Relaxed structures: Ama2 Sr2GeSe4(010) on F-43m CdS(110)

1 cell of Sr2GeSe4(010) on 3 of CdS(110), with [001] along [1-1-2]; the film is strained by −1.4% and −3.5% in the plane and +2.3% along its normal. The learned potential PET-MAD placed the film on the substrate, for up to three pairs of terminations. DFT then relaxed up to 6 Å on each side of the interface, with the rest of the substrate held and the rest of the film rigid, and the same atoms of each slab alone.

The interface (33 Cd, 8 Ge, 33 S, 32 Se and 16 Sr atoms), relaxed in r2SCAN+rVV10:
122
Lattice="4.1451 5.862 0 -8.2902 5.862 0 0 0 56" pbc="T T F"
S -2.065 1.59 6.71
S -6.21 7.452 6.71
S -2.065 7.452 6.71
Cd 0.007 0.443 7.359
Cd -4.138 6.305 7.359
Cd 0.007 6.305 7.359
Cd -2.067 2.965 8.807
Cd 2.078 2.965 8.807
Cd -2.067 8.827 8.807
S -4.14 4.418 8.976
S 0.005 4.418 8.976
S -4.14 10.28 8.976
S -2.069 1.511 10.947
S -6.214 7.373 10.947
S -2.069 7.373 10.947
Cd 0.003 0.048 11.042
Cd -4.142 5.91 11.042
Cd 0.003 5.91 11.042
Cd -2.072 2.931 13.052
Cd 2.072 2.931 13.052
S -4.145 4.396 13.052
S 0 4.397 13.052
Cd -2.072 8.793 13.052
S -4.145 10.258 13.052
Cd 0 0 15.124
S -2.073 1.466 15.124
Cd -4.145 5.862 15.124
Cd 0 5.862 15.124
S -6.218 7.327 15.124
S -2.073 7.328 15.124
Cd -2.072 2.931 17.197
Cd 2.072 2.931 17.197
S -4.145 4.396 17.197
S 0 4.397 17.197
Cd -2.072 8.793 17.197
S -4.145 10.258 17.197
Cd 0 0 19.269
S -2.073 1.466 19.269
Cd -4.145 5.862 19.269
Cd 0 5.862 19.269
S -6.218 7.327 19.269
S -2.073 7.328 19.269
Cd -2.072 2.931 21.342
Cd 2.072 2.931 21.342
S -4.145 4.396 21.342
S 0 4.397 21.342
Cd -2.072 8.793 21.342
S -4.145 10.258 21.342
Cd -0.098 0.103 23.311
S -6.202 7.228 23.297
Cd -0.044 5.816 23.414
S 1.962 7.367 23.436
Cd -4.049 5.841 23.46
S -2.033 7.41 23.493
Cd -6.148 8.643 25.341
S -4.278 10.314 25.303
S -0.1 4.182 25.459
Cd -2.07 9.126 25.455
Cd -2.304 2.836 25.626
S -4.083 4.64 25.701
Cd -0.65 6.194 26.787
Cd 4.006 5.915 27.384
S -6.338 7.307 27.442
S 1.704 7.018 27.532
S -2.114 7.9 27.642
Cd -4.062 6.206 27.948
Sr 0.933 3.883 28.683
Se -1.963 4.676 29.148
Se -4.366 9.807 29.195
Sr 0.261 8.265 29.883
Se -5.193 5.257 30.527
Se 0.031 1.744 30.798
Ge -7.553 5.364 30.797
Se 0.98 5.542 31.315
Ge -1.363 5.502 31.374
Se -2.202 7.649 31.651
Sr -5.319 8.055 31.73
Se -2.276 4.017 32.936
Se -3.993 10.385 32.921
Sr -1.144 1.242 33.712
Sr -5.274 4.045 33.757
Se -6.364 6.911 34.486
Se 0.175 7.385 34.595
Sr -1.334 5.216 35.819
Se 2.052 4.604 36.085
Se -3.085 8.208 36.078
Ge -5.427 8.262 36.169
Ge -3.354 2.401 36.718
Se -1.012 2.344 36.808
Se -4.162 4.606 36.802
Sr -3.408 11.081 37.063
Se -6.04 7.382 38.293
Se -0.146 6.909 38.398
Sr 0.955 4.083 39.145
Sr -3.187 7.015 39.141
Se -4.291 9.842 39.885
Se -1.897 4.454 39.995
Sr 0.739 8.147 41.218
Se -0.02 1.673 41.485
Se -5.157 5.277 41.478
Ge -7.5 5.331 41.569
Ge -1.282 5.332 42.117
Se 1.061 5.275 42.207
Se -2.089 7.537 42.202
Sr -5.481 8.15 42.462
Se -3.968 10.313 43.692
Se -2.218 3.978 43.798
Sr -1.236 1.1 44.509
Sr -5.249 4.135 44.532
Se -6.396 6.963 45.32
Se 0.021 7.37 45.377
Se 2.04 4.694 46.641
Sr -1.073 4.933 46.605
Se -3.127 8.415 46.86
Ge -5.483 8.408 46.97
Se -4.136 4.479 47.599
Ge 0.66 8.034 47.571
Se -1.145 2.174 47.698
Sr -7.626 5.513 47.755
Se -0.278 6.639 49.187
Se -6.075 7.731 49.179
Sr -3.263 6.764 49.313

The strained slab of Ama2 Sr2GeSe4(010) alone (8 Ge, 32 Se and 16 Sr atoms), relaxed in r2SCAN+rVV10:
56
Lattice="4.1451 5.862 0 -8.2902 5.862 0 0 0 33.6" pbc="T T F"
Sr 0.854 3.845 6.614
Se -4.451 9.614 6.735
Se -1.946 4.829 6.756
Sr -3.475 2.588 8.167
Se -5.295 5.118 8.232
Se -0.011 1.568 8.356
Ge -3.492 10.982 8.374
Ge -1.338 5.496 8.966
Se 1.02 5.49 9.077
Se -2.101 7.652 9.278
Sr -5.23 7.893 9.303
Se -2.254 4.04 10.614
Se -4.119 10.305 10.566
Sr -1.11 1.212 11.415
Sr -5.374 4.044 11.429
Se -6.366 6.924 12.143
Se 0.172 7.397 12.252
Sr -1.336 5.229 13.476
Se 2.05 4.616 13.742
Se -3.087 8.221 13.735
Ge -5.43 8.275 13.826
Ge -3.357 2.414 14.375
Se -1.014 2.357 14.465
Se -4.164 4.618 14.459
Sr -3.411 11.093 14.72
Se -6.043 7.395 15.95
Se -0.148 6.921 16.055
Sr 0.953 4.095 16.802
Sr -3.19 7.027 16.798
Se -4.294 9.855 17.542
Se -1.9 4.466 17.652
Sr 0.736 8.16 18.875
Se -0.023 1.685 19.142
Se -5.16 5.29 19.135
Ge -7.502 5.344 19.226
Ge -1.284 5.345 19.774
Se 1.058 5.288 19.864
Se -2.092 7.549 19.859
Sr -5.483 8.162 20.119
Se -3.97 10.326 21.349
Se -2.221 3.99 21.455
Sr -1.238 1.112 22.166
Sr -5.252 4.148 22.189
Se -6.398 6.975 22.977
Se 0.019 7.382 23.034
Se 2.038 4.706 24.298
Sr -1.076 4.946 24.262
Se -3.13 8.427 24.517
Ge -5.485 8.42 24.627
Ge 0.658 8.047 25.228
Se -4.139 4.491 25.256
Se -1.148 2.187 25.355
Sr -7.629 5.526 25.412
Se -0.28 6.652 26.844
Se -6.077 7.743 26.836
Sr -3.265 6.777 26.97
